Relaxed structures from a DFT study of gaseous AlH2(OiPr); name: dihydrido(isopropoxo)aluminium

They can include metastable forms and fragments. An ion may have rearranged or come apart. Learned potentials proposed many of the starting structures.

The cation of AlH2(OiPr) (1 Al, 3 C, 9 H and 1 O atoms, charge +1, doublet), relaxed in ωB97X-D3(BJ):
14
pbc="F F F"
Al -2.28 -0.464 0.903
H -2.626 -0.079 2.372
H -2.936 -0.726 -0.49
C 0.64 1.348 0.22
C 0.649 -0.161 0.294
C 0.861 -0.854 -1.156
O -0.496 -0.723 0.744
H 0.491 1.772 1.225
H 1.6 1.718 -0.167
H -0.16 1.708 -0.45
H 1.495 -0.602 0.863
H 1.838 -0.477 -1.49
H 0.871 -1.945 -1.053
H 0.051 -0.516 -1.816

The anion of AlH2(OiPr) (1 Al, 3 C, 9 H and 1 O atoms, charge -1, doublet), relaxed in ωB97X-D3(BJ):
14
pbc="F F F"
Al -1.291 -1.752 -1.351
H -2.239 -1.999 -0.032
H -2.152 -1.505 -2.714
C 1.75 0.393 0.007
C 0.299 -0.065 0.184
C -0.528 0.98 0.942
O -0.269 -0.321 -1.065
H 2.238 0.594 0.978
H 1.778 1.315 -0.6
H 2.324 -0.382 -0.524
H 0.315 -0.988 0.808
H -0.107 1.191 1.942
H -0.559 1.921 0.365
H -1.56 0.616 1.062
